Relaxed structures: amorphous SiO2/HfO2 with an oxide layer of 75% Eu and 25% P

Each slab has the added oxide between SiO2 below and HfO2 above. Learned potentials melted, quenched and relaxed it. DFT then relaxed only its middle, for up to 12 steps.

A slab (Eu6Hf24O110P2Si24), relaxed in r2SCAN:
166
Lattice="10.5 0 0 0 10.5 0 0 0 30" pbc="T T F"
O 2.104 0.169 5.549
O 1.002 2.716 5.487
O 2.278 7.878 5.508
O 9.487 4.816 5.604
O 1.642 5.239 5.615
O 3.65 2.209 5.752
O 10.461 9.365 5.811
Si 0.465 4.179 6.029
Si 2.14 1.703 6.101
Si 1.547 9.244 6.09
O 4.192 6.049 6.194
Si 2.596 6.413 6.213
O 9.032 7.354 6.194
O 7.857 9.764 6.157
O 6.905 5.936 6.252
O 5.622 3.816 6.351
O 6.033 1.217 6.523
Si 8.516 5.862 6.465
Si 9.152 8.893 6.623
Si 4.952 2.414 6.699
Si 5.515 5.344 6.866
Si 6.982 0.121 7.226
O 0.287 3.91 7.619
O 2.01 1.713 7.737
O 1.738 9.137 7.694
O 2.138 6.531 7.768
O 8.753 5.523 8.029
O 6.092 9.52 8.056
O 8.085 0.843 8.209
O 4.447 2.524 8.25
O 9.304 9.105 8.258
O 5.449 5.414 8.502
O 3.814 0.083 8.617
Si 2.284 7.912 8.591
Si 9.769 4.477 8.719
Si 3.244 1.565 8.78
O 3.886 8.082 8.839
Si 4.805 9.402 9.027
Si 8.953 10.382 9.242
O 6.365 3.011 9.43
O 9.006 3.224 9.436
Si 5.795 4.514 9.792
O 1.431 7.877 9.927
O 10.289 0.448 10.041
O 10.453 5.188 9.996
O 2.88 1.953 10.275
Si 7.689 3.245 10.358
O 7.934 10.141 10.504
O 5.261 9.381 10.566
O 4.473 4.586 10.679
O 7.163 4.793 10.716
O 2.015 4.948 11.443
O 7.672 2.13 11.511
Si 1.279 7.931 11.522
Si 0.403 5.224 11.556
Si 0.167 0.321 11.655
Si 7.83 0.561 11.871
Si 2.893 1.652 11.855
Si 3.484 4.631 11.922
O 0.269 6.791 12.03
O 0.757 9.368 11.964
O 2.742 7.728 12.141
Si 5.079 9.789 12.095
O 3.873 0.393 12.173
O 1.327 1.355 12.192
O 9.309 0.441 12.539
O 3.466 3.057 12.547
O 6.479 10.476 12.636
O 10.23 4.322 12.677
O 4.09 5.707 13.015
O 4.913 8.515 13.11
Si 3.736 7.328 13.345
O 6.522 3.641 14.112
O 7.603 1.365 14.53
Eu 4.394 3.377 14.796
O 3.22 7.481 14.822
O 2.255 4.313 14.941
Eu 10.46 4.369 14.882
O 4.009 1.242 14.951
P 7.327 2.762 15.076
Eu 5.889 0.065 15.334
O 8.577 3.457 15.574
O 6.281 2.441 16.241
O 7.378 8.896 16.174
O 0.659 5.978 16.498
Eu 2.563 1.172 16.754
O 0.874 3.009 16.902
Hf 2.271 4.625 16.899
Eu 2.781 8.104 16.872
O 4.483 9.724 16.914
O 3.721 3.233 16.973
O 8.45 6.676 16.991
O 1.3 9.839 17.082
P 7.909 8.061 17.288
O 3.74 5.922 17.57
O 9.07 8.675 18.13
Hf 10.203 6.279 18.296
O 6.743 7.97 18.426
Eu 5.431 2.804 18.48
O 9.243 4.494 18.53
O 3.936 1.08 18.606
O 9.406 1.129 18.622
O 6.601 0.851 18.69
O 6.394 4.843 18.709
O 1.152 7.846 18.732
O 1.263 4.788 18.756
Hf 0.168 9.99 18.808
O 1.378 1.23 18.852
Hf 10.476 2.861 18.895
O 4.025 8.157 18.892
Hf 5.173 6.423 19.015
Hf 5.06 9.963 18.972
O 8.954 6.533 19.98
O 3.685 3.137 20.085
Hf 7.847 4.624 20.143
Hf 7.934 1.123 20.181
Hf 2.739 1.306 20.294
Hf 2.474 8.076 20.312
Hf 7.888 8.219 20.34
O 8.999 2.891 20.375
Hf 2.437 4.689 20.39
O 3.779 6.184 20.384
O 9.034 9.847 20.397
O 3.7 9.993 20.501
O 6.55 2.878 20.616
O 1.198 9.772 20.601
O 1.18 2.94 20.71
O 6.464 6.504 20.704
O 6.419 9.712 20.654
O 1.276 6.41 20.838
O 2.374 1.143 22.364
O 7.621 1.139 22.352
O 2.377 4.641 22.371
O 7.624 4.646 22.355
O 2.374 8.136 22.364
O 7.623 8.138 22.359
O 5.095 1.132 22.552
O 10.35 1.142 22.554
O 5.1 4.635 22.561
O 10.351 4.638 22.558
O 5.098 8.132 22.558
O 10.349 8.14 22.552
Hf 6.211 2.884 22.836
Hf 0.969 6.389 22.849
Hf 6.217 6.385 22.846
Hf 0.966 9.889 22.844
Hf 6.212 9.884 22.841
Hf 0.968 2.89 22.853
Hf 3.63 1.131 23.949
Hf 8.877 1.139 23.938
Hf 8.878 4.638 23.941
Hf 3.63 8.13 23.95
Hf 8.881 8.139 23.941
Hf 3.633 4.632 23.954
O 2.338 2.883 24.327
O 7.586 2.891 24.304
O 2.338 6.391 24.326
O 7.588 6.39 24.32
O 2.339 9.888 24.315
O 7.586 9.895 24.31
O 4.782 2.878 24.371
O 10.026 2.887 24.373
O 4.782 6.38 24.377
O 10.027 6.391 24.367
O 4.781 9.881 24.374
O 10.027 9.889 24.367

A slab (Eu6Hf24O110P2Si24), relaxed in r2SCAN:
166
Lattice="10.5 0 0 0 10.5 0 0 0 30" pbc="T T F"
O 3.56 4.599 5.409
O 1.228 3.155 5.612
O 5.62 2.829 5.736
O 6.222 5.467 5.663
O 1.014 5.761 5.762
O 0.452 0.403 6.007
O 6.392 0.08 6.12
Si 5.069 4.354 6.056
Si 2.032 4.522 6.061
O 8.871 6.285 6.077
O 6.923 8.059 6.185
O 0.21 8.219 6.267
Si 7.275 6.494 6.418
Si 0.953 1.858 6.573
Si 10.4 6.647 6.563
Si 6.131 1.59 6.688
Si 10.399 9.663 6.939
Si 7.186 9.444 6.999
O 8.786 9.761 7.11
O 2.431 1.623 7.183
O 7.603 1.926 7.247
O 10.278 2.245 7.627
O 4.848 4.446 7.663
O 2.263 4.556 7.673
O 5.017 1.381 7.841
O 8.531 4.134 8.002
O 7.056 6.276 8.01
Si 8.781 2.547 8.134
O 0.083 6.417 8.174
Si 3.51 1.493 8.375
O 0.661 9.747 8.385
O 6.623 9.384 8.534
Si 3.548 4.322 8.632
Si 7.683 5.137 8.941
O 3.064 0.186 9.184
O 3.448 2.837 9.279
O 8.696 2.085 9.657
Si 10.362 5.866 9.678
Si 1.548 10.217 9.674
O 3.675 5.395 9.81
O 6.629 4.429 9.942
O 8.772 5.812 9.924
O 0.656 4.434 10.017
Si 6.475 9.506 10.139
O 7.832 10.294 10.641
O 5.233 10.38 10.594
O 1.174 0.961 10.736
O 6.441 8.034 10.775
Si 8.035 1.349 10.921
O 1.514 9.152 10.929
O 0.485 6.524 11.065
O 6.604 2.138 11.195
Si 6.395 3.745 11.389
Si 3.958 5.217 11.402
Si 0.996 5.019 11.544
O 4.753 3.768 11.611
Eu 4.298 1.349 11.749
O 4.935 6.299 11.979
O 2.521 5.023 12.089
Si 1.4 10.4 12.056
O 8.908 1.636 12.207
Si 6.037 7.503 12.263
O 0.161 4.185 12.616
O 7.168 4.245 12.669
O 2.799 0.108 12.8
O 7.412 6.798 12.799
O 0.237 0.092 13.148
O 5.335 8.554 13.202
Si 9.522 1.08 13.582
O 5.026 1.292 13.84
Si 7.431 5.472 13.754
Si 10.216 4.031 14.174
O 8.951 5.1 14.319
O 8.47 0.204 14.405
O 9.885 2.437 14.412
Eu 4.195 9.624 14.701
O 6.412 5.703 14.927
O 3.95 3.114 15.14
P 5.036 2.051 15.212
O 0.791 4.55 15.219
O 2.621 8.21 15.23
O 6.805 9.219 15.437
O 6.413 2.609 15.458
O 9.273 8.622 15.605
P 8.234 9.716 15.645
O 4.664 0.972 16.268
Eu 2.788 4.52 16.405
Eu 9.841 6.368 16.357
Eu 6.122 7.298 16.485
O 8.288 0.165 16.855
O 4.24 6.105 17.038
O 4.486 8.986 16.994
Hf 2.808 7.794 17.116
Eu 7.741 2.421 17.21
O 8.742 4.318 17.158
O 1.416 6.234 17.192
O 7.978 6.828 17.3
O 2.163 9.246 18.275
Hf 4.705 0.015 18.405
O 6.232 4.077 18.615
O 2.894 4.188 18.635
O 6.446 9.362 18.627
Hf 7.978 5.353 18.696
O 6.326 1.392 18.757
O 9.602 1.645 18.821
O 9.857 9.534 18.845
O 2.953 1.24 18.866
O 9.868 5.99 18.861
O 2.991 6.818 19.055
O 6.349 6.614 19.209
Hf 0.968 0.035 19.266
Hf 4.611 5.458 19.257
Hf 1.222 5.613 19.289
Hf 8.165 10.353 19.283
O 4.377 9.333 20.062
O 0.929 3.886 20.211
Hf 2.872 2.647 20.31
O 8.183 3.999 20.306
Hf 6.246 2.724 20.378
Hf 6.102 8.26 20.38
Hf 9.771 2.739 20.475
O 4.55 3.981 20.585
Hf 2.719 8.161 20.563
O 7.832 9.068 20.72
O 1.071 1.513 20.823
O 1.344 9.472 20.797
O 8.017 1.402 20.863
O 4.627 1.528 20.873
O 1.309 6.646 20.928
O 4.571 6.769 20.939
O 2.833 2.604 22.545
O 6.335 2.607 22.542
O 9.827 2.61 22.546
O 2.849 7.853 22.538
O 6.342 7.856 22.538
O 9.835 7.858 22.544
O 2.837 0.078 22.734
O 6.341 0.081 22.733
O 9.839 0.08 22.736
O 2.841 5.326 22.737
O 6.341 5.328 22.74
O 9.841 5.332 22.747
Hf 1.088 1.194 23.027
Hf 4.589 1.195 23.022
Hf 8.089 1.199 23.025
Hf 1.093 6.441 23.027
Hf 4.593 6.444 23.024
Hf 8.089 6.447 23.03
Hf 2.839 3.857 24.13
Hf 6.338 3.858 24.13
Hf 9.836 3.858 24.134
Hf 2.843 9.106 24.123
Hf 6.342 9.109 24.122
Hf 9.84 9.11 24.128
O 1.083 2.562 24.5
O 4.588 2.564 24.497
O 8.082 2.565 24.503
O 1.098 7.812 24.494
O 4.596 7.814 24.495
O 8.086 7.817 24.502
O 4.59 10.257 24.547
O 1.093 5.004 24.56
O 4.587 5.007 24.555
O 8.088 5.008 24.559
O 1.091 10.253 24.553
O 8.092 10.259 24.55

A slab (Eu6Hf24O110P2Si24), relaxed in r2SCAN:
166
Lattice="10.5 0 0 0 10.5 0 0 0 30" pbc="T T F"
O 8.038 7.598 5.451
O 1.297 8.131 5.536
O 9.515 9.741 5.473
O 1.598 0.231 5.701
O 1.614 5.299 5.654
O 8.597 4.931 5.836
O 6.602 9.758 5.93
O 2.584 2.646 5.95
Si 0.568 9.525 6.034
Si 8.099 9.102 6.08
O 4.185 0.449 6.411
O 0.085 3.268 6.448
Si 8.619 6.443 6.415
Si 1.216 6.733 6.377
Si 2.69 1.112 6.533
Si 1.607 3.85 6.458
O 10.165 6.702 6.816
Si 9.147 3.828 6.912
O 7.977 2.748 7.078
Si 5.559 10.349 7.069
O 2.138 6.81 7.712
O 8.351 9.051 7.692
O 0.426 9.484 7.66
O 6.371 1.012 7.817
O 7.773 6.522 7.787
O 2.039 4.202 7.977
O 2.243 1.185 8.103
O 9.152 0.88 8.278
Si 7.746 1.691 8.273
O 5.19 9.317 8.301
O 9.245 4.48 8.42
Si 9.56 9.828 8.448
Si 2.451 5.575 8.725
O 6.657 4.666 9.047
Si 8.066 5.465 8.968
O 4.051 5.562 8.97
Si 2.755 0.194 9.312
O 7.595 2.119 9.843
Si 5.208 4.78 9.811
O 2.22 9.388 9.848
O 4.322 0.496 9.948
Si 5.502 9.423 9.862
O 4.727 3.217 10.008
O 9.813 9.584 9.998
O 1.575 5.74 10.098
O 8.424 6.449 10.147
O 6.836 10.183 10.226
O 5.444 8.051 10.621
Si 4.597 1.927 10.947
Si 7.324 1.026 11.035
O 5.293 5.524 11.234
Si 0.986 5.306 11.572
Si 9.674 9.76 11.621
O 3.178 1.902 11.668
O 1.194 3.686 11.659
Si 8.727 6.784 11.703
O 8.598 0.514 11.841
O 5.94 1.553 11.752
O 9.954 5.738 11.928
Si 5.701 6.968 11.918
O 9.14 8.297 12.029
O 7.253 6.664 12.372
O 0.51 10.107 12.423
Si 2.148 2.779 12.629
O 1.847 5.944 12.784
O 4.844 7.566 13.068
O 1.292 1.798 13.496
O 3.102 3.793 13.482
Si 0.801 0.29 13.938
Si 2.267 5.141 14.159
Eu 3.281 8.163 14.531
O 7.057 0.757 14.747
O 6.9 3.318 14.667
O 2.072 10.091 14.671
O 10.016 0.326 14.828
O 3.431 5.947 14.873
O 1.097 7.528 14.92
O 1.249 4.418 15.143
Eu 4.957 4.29 15.334
P 6.741 2.037 15.498
O 9.159 8.172 15.527
O 5.253 2.099 15.998
P 0.064 7.738 15.998
O 2.663 1.656 16.381
O 3.823 9.014 16.439
Eu 8.489 10.425 16.365
O 5.948 5.71 16.592
Hf 1.69 3.255 16.75
O 7.533 1.992 16.828
O 10.297 6.426 16.758
O 6.702 8.837 16.796
Hf 2.326 10.325 16.909
Eu 7.733 6.944 16.954
O 0.519 8.924 16.96
O 0.059 2.288 17.139
O 3.75 4.175 17.31
Hf 5.15 8.926 18.131
O 3.774 0.064 18.34
Eu 5.252 1.929 18.385
Hf 4.952 5.505 18.395
O 3.893 7.254 18.468
O 9.215 0.183 18.642
O 1.435 3.733 18.719
O 6.371 0.03 18.776
O 1.296 0.217 18.751
O 6.347 7.172 18.809
O 6.179 3.945 18.896
Eu 0.094 5.627 18.904
O 9.03 7.294 18.922
O 1.292 7.503 19.047
Hf 10.31 2.065 19.134
O 9.197 3.938 19.199
Hf 10.459 9.06 19.286
O 3.655 2.1 20.041
O 3.803 5.33 20.144
Hf 2.726 0.221 20.285
Hf 7.707 0.22 20.302
Hf 7.569 3.628 20.345
Hf 2.815 7.274 20.268
Hf 2.569 3.738 20.422
Hf 7.602 7.459 20.403
O 3.779 9.029 20.352
O 8.862 1.895 20.492
O 8.987 9.086 20.636
O 6.426 1.958 20.762
O 1.171 2.058 20.76
O 1.296 5.477 20.83
O 1.234 9.234 20.85
O 6.982 5.546 20.864
O 6.485 9.021 20.875
O 2.464 0.279 22.457
O 7.715 0.279 22.461
O 2.462 3.779 22.459
O 7.714 3.778 22.463
O 2.465 7.279 22.456
O 7.716 7.277 22.461
O 10.436 0.279 22.649
O 5.186 0.279 22.653
O 5.184 3.777 22.653
O 10.434 3.779 22.654
O 5.189 7.278 22.652
O 10.436 7.279 22.653
Hf 1.05 2.03 22.94
Hf 6.302 2.029 22.945
Hf 1.05 5.53 22.94
Hf 6.301 5.527 22.944
Hf 1.052 9.029 22.938
Hf 6.303 9.028 22.943
Hf 3.715 0.277 24.043
Hf 8.967 0.277 24.044
Hf 3.713 3.776 24.044
Hf 8.964 3.778 24.047
Hf 3.715 7.277 24.04
Hf 8.965 7.278 24.046
O 2.419 2.03 24.415
O 7.671 2.03 24.42
O 2.418 5.533 24.414
O 7.669 5.53 24.419
O 2.42 9.032 24.413
O 7.67 9.031 24.418
O 4.861 2.028 24.47
O 10.113 2.027 24.467
O 4.859 5.526 24.465
O 10.112 5.529 24.468
O 4.861 9.027 24.466
O 10.113 9.029 24.466

A slab (Eu6Hf24O110P2Si24), relaxed in r2SCAN:
166
Lattice="10.5 0 0 0 10.5 0 0 0 30" pbc="T T F"
O 3.55 8.438 5.435
O 6.117 7.909 5.496
O 0.806 8.001 5.629
O 8.722 7.001 5.667
O 2.307 5.9 5.876
O 5.354 0.035 6.094
O 6.654 5.325 6.137
Si 2.321 7.546 6.057
Si 4.986 8.916 6.121
Si 7.18 6.887 6.227
O 6.625 2.439 6.499
Si 10.06 7.42 6.533
Si 6.469 0.862 7.019
O 7.717 10.283 6.963
O 0.992 3.598 7.07
Si 6.401 3.985 7.08
Si 1.484 5.181 7.124
O 0.138 6.085 7.294
O 4.889 4.062 7.649
O 9.618 8.591 7.585
O 7.299 7.582 7.713
O 2.421 7.739 7.672
O 4.834 8.659 7.728
Si 8.091 9.01 7.95
O 7.447 4.266 8.279
Si 1.266 2.675 8.405
O 2.571 5.163 8.35
O 0.709 1.144 8.517
Si 3.432 8.661 8.522
O 2.777 10.134 8.515
O 6.251 1.048 8.644
O 2.889 2.609 8.596
Si 3.678 4.028 8.716
O 7.939 9.545 9.432
Si 1.451 10.498 9.417
O 0.584 3.548 9.577
Si 7.572 4.911 9.774
Si 7.133 0.395 9.893
O 9.123 5.366 10.025
O 3.548 8.178 10.03
O 0.684 9.199 9.971
O 6.633 6.223 10.125
O 4.277 4.368 10.195
O 8.207 1.492 10.35
O 1.963 0.832 10.729
Si 10.353 4.427 10.698
O 7.207 3.769 10.883
O 6.408 10.219 11.204
O 0.759 5.535 11.381
Eu 0.031 7.667 11.412
Si 8.194 2.606 11.545
Si 6.13 6.745 11.601
Si 3.437 8.308 11.636
O 9.635 3.339 11.669
Si 4.72 4.166 11.733
O 4.895 7.708 11.998
O 4.981 2.593 12.122
Si 2.158 0.388 12.248
O 2.119 7.573 12.16
O 7.331 7.733 12.172
O 8.871 9.799 12.241
O 5.691 5.343 12.306
Si 7.285 9.423 12.342
O 3.413 9.811 12.318
O 3.406 4.196 12.805
O 7.761 1.93 12.907
O 0.834 10.219 12.895
O 2.51 1.709 13.083
Si 3.818 2.626 13.32
Si 9.903 9.81 13.556
Eu 1.938 5.807 13.734
O 9.978 8.21 13.82
O 6.753 9.862 13.804
O 10.333 5.446 14.026
O 3.658 7.365 14.587
O 9.383 0.303 14.733
Hf 7.469 1.296 14.794
O 4.366 2.378 14.757
O 7.072 3.341 14.988
Eu 4.878 9.175 14.987
Eu 9.052 6.556 15.172
O 5.442 5.16 15.607
O 2.537 5.064 15.77
O 6.006 0.577 16.092
P 6.408 4.108 16.124
O 3.121 10.145 16.062
Hf 3.924 6.39 16.307
O 8.363 1.596 16.571
O 1.103 2.195 16.573
O 0.743 9.652 16.559
O 5.491 7.887 16.667
Eu 3.623 1.866 16.777
Hf 10.263 0.917 16.874
O 10.43 6.266 16.87
O 7.482 4.857 16.968
O 2.494 7.864 16.958
P 2.174 9.316 17.002
O 5.725 3.15 17.129
O 8.335 7.62 17.241
Eu 1.48 4.604 17.753
Hf 6.748 1.174 17.921
Si 9.695 7.072 18.099
O 3.471 5.753 18.221
Hf 6.626 8.076 18.349
O 2.431 9.941 18.387
O 2.88 2.991 18.458
O 7.587 9.948 18.465
O 4.953 1.339 18.807
O 7.723 2.716 18.825
O 9.986 0.906 18.88
O 10.133 8.425 18.892
O 8.836 5.962 19.047
Hf 7.1 4.673 19.064
O 0.833 6.275 19.223
O 5.965 6.382 19.211
O 5.168 9.088 19.217
O 0.171 3.677 19.66
O 5.38 4.094 19.992
Hf 8.961 9.597 19.994
Hf 9.218 2.387 20.096
Hf 3.916 2.633 20.051
Hf 4.127 5.913 20.056
Hf 3.562 9.557 20.06
Hf 10.213 5.418 20.433
O 7.851 8.099 20.483
O 3.055 7.706 20.606
O 8.116 0.812 20.72
O 2.956 0.888 20.68
O 8.274 4.268 20.689
O 2.876 4.408 20.668
O 4.08 2.568 22.256
O 9.329 2.566 22.255
O 4.081 6.057 22.255
O 9.329 6.063 22.254
O 4.083 9.558 22.25
O 9.335 9.56 22.254
O 1.55 2.561 22.445
O 6.8 2.563 22.449
O 1.551 6.06 22.446
O 6.806 9.559 22.443
O 6.801 6.06 22.451
O 1.555 9.561 22.453
Hf 2.667 0.812 22.735
Hf 7.918 0.813 22.731
Hf 2.67 4.312 22.737
Hf 7.919 4.312 22.737
Hf 2.67 7.81 22.733
Hf 7.921 7.81 22.736
Hf 0.081 2.561 23.84
Hf 5.332 2.561 23.841
Hf 0.083 6.06 23.84
Hf 5.332 6.059 23.843
Hf 0.082 9.56 23.842
Hf 5.335 9.558 23.834
O 4.035 0.813 24.206
O 9.283 0.815 24.207
O 4.036 4.318 24.215
O 9.287 4.318 24.212
O 4.039 7.811 24.205
O 9.289 7.813 24.212
O 1.226 0.812 24.264
O 6.477 0.808 24.256
O 1.23 4.308 24.263
O 6.481 4.308 24.266
O 1.232 7.808 24.262
O 6.482 7.812 24.263

A slab (Eu6Hf24O110P2Si24), relaxed in r2SCAN:
166
Lattice="10.5 0 0 0 10.5 0 0 0 30" pbc="T T F"
O 10.174 3.996 5.434
O 0.719 6.55 5.502
O 10.313 9.225 5.594
O 7.575 3.194 5.736
O 9.475 1.37 5.825
O 2.319 4.42 5.812
O 6.128 1.006 5.912
Si 9.132 2.937 6.142
O 4.923 3.544 6.086
Si 0.816 5 6.066
Si 0.765 8.012 6.205
O 2.261 8.677 6.265
Si 6.217 2.586 6.413
O 4.152 6.164 6.354
Si 10.264 0.127 6.479
O 5.412 8.695 6.488
Si 3.755 4.588 6.585
O 3.888 0.28 6.665
O 1.303 0.606 6.695
Si 5.433 10.312 6.806
Si 2.505 10.096 7.067
Si 4.936 7.294 7.231
O 9.269 3.171 7.746
O 0.504 5.069 7.664
O 6.242 6.45 7.678
O 0.287 7.834 7.75
O 9.679 10.195 7.941
O 6.409 2.52 8.038
O 3.454 4.271 8.149
O 8.171 8.088 8.099
O 6.099 10.469 8.289
Si 9.75 4.507 8.531
O 4.032 7.667 8.535
Si 9.619 8.668 8.499
O 8.523 5.543 8.658
Si 7.463 6.754 8.671
O 2.544 9.824 8.66
Si 6.594 1.3 9.099
Si 3.221 8.644 9.558
O 8.1 1.307 9.704
O 2.018 2.835 9.735
Si 3.187 3.982 9.675
O 10.168 4.096 10.025
O 9.753 8.57 10.085
O 6.938 6.914 10.199
O 5.676 1.303 10.414
O 4.546 3.572 10.428
O 1.998 7.939 10.372
O 2.583 5.234 10.509
Si 0.72 3.024 10.667
O 4.246 9.164 10.707
O 10.461 1.627 10.873
Si 8.893 1.291 11.114
Si 4.808 2.267 11.369
Si 9.433 8.878 11.637
Si 7.013 6.957 11.825
O 8.798 10.337 11.787
O 3.465 1.669 11.936
Si 1.623 7.831 11.948
O 1.077 3.768 12.085
Si 2.136 5.053 12.074
O 8.353 2.382 12.201
O 8.38 7.798 12.205
Si 4.443 8.77 12.282
O 1.121 6.327 12.366
O 5.649 7.668 12.384
O 0.383 8.792 12.372
O 5.781 2.728 12.624
O 7.163 5.575 12.621
O 2.974 8.172 12.768
O 3.326 5.007 13.085
O 4.75 9.927 13.327
Si 7.186 2.259 13.405
Eu 9.185 4.7 13.508
Eu 3.286 1.077 14.032
O 7.137 0.86 14.095
Eu 5.272 4.687 14.136
O 7.492 3.546 14.333
O 0.358 3.418 14.648
O 4.088 3.008 14.889
O 9.756 5.946 15.152
Eu 6.159 9.787 15.267
O 4.022 6.133 15.686
O 8.555 9.143 15.75
O 1.901 1.793 15.835
O 4.32 0.437 15.882
P 0.546 2.504 15.854
O 9.953 1.474 16.028
Eu 1.248 5.607 16.023
O 6.087 7.583 16.098
O 6.21 5.181 16.411
P 5.224 6.407 16.625
Hf 4.009 2.301 16.777
Eu 8.55 7.219 16.827
O 5.93 2.152 17.005
O 0.618 3.541 17.049
Hf 8.884 0.021 17.133
O 6.947 10.391 17.335
O 0.31 6.935 17.386
O 4.326 3.946 18.015
Hf 6.435 3.704 18.13
O 4.857 6.545 18.07
O 8.333 4.33 18.265
O 9.343 9.1 18.394
O 3.708 1.338 18.55
O 9.053 1.582 18.613
O 4.571 9.166 18.641
Hf 5.55 0.337 18.701
Hf 10.186 3.266 18.962
O 2.349 5.798 19.026
O 7.798 7.103 19.075
Hf 0.776 6.89 19.298
O 6.406 2.15 19.526
O 10.261 5.164 19.518
O 1.259 2.434 19.744
Hf 4.189 5.306 19.657
O 1.693 8.579 19.721
O 6.287 4.905 19.798
Hf 8.255 5.423 20.113
O 6.939 10.167 20.084
Hf 3.53 8.756 20.227
Hf 8.425 8.782 20.19
Hf 3.017 1.92 20.34
Hf 8.059 1.464 20.409
O 9.029 3.323 20.704
O 4.006 3.547 20.745
O 4.083 0.146 20.802
O 4.311 7.008 20.786
O 9.592 7.149 20.81
O 9.391 10.468 20.839
O 2.938 1.77 22.429
O 8.188 1.773 22.434
O 2.929 5.256 22.432
O 8.179 5.257 22.434
O 2.936 8.76 22.431
O 8.188 8.76 22.432
O 0.212 1.762 22.624
O 5.463 1.766 22.627
O 0.206 5.259 22.628
O 5.455 5.265 22.633
O 0.212 8.757 22.62
O 5.458 8.761 22.628
Hf 4.348 0.015 22.916
Hf 9.599 0.009 22.914
Hf 4.342 3.513 22.919
Hf 9.589 3.509 22.92
Hf 4.342 7.012 22.919
Hf 9.594 7.008 22.916
Hf 1.679 1.761 24.012
Hf 6.93 1.765 24.016
Hf 1.674 5.257 24.016
Hf 6.926 5.262 24.02
Hf 1.678 8.757 24.012
Hf 6.928 8.762 24.014
O 0.531 0.007 24.439
O 2.97 0.013 24.38
O 5.782 0.013 24.442
O 8.222 0.014 24.381
O 0.524 3.509 24.446
O 2.966 3.511 24.39
O 5.775 3.513 24.448
O 8.216 3.513 24.395
O 0.527 7.01 24.444
O 2.966 7.01 24.387
O 5.777 7.017 24.449
O 8.218 7.01 24.385
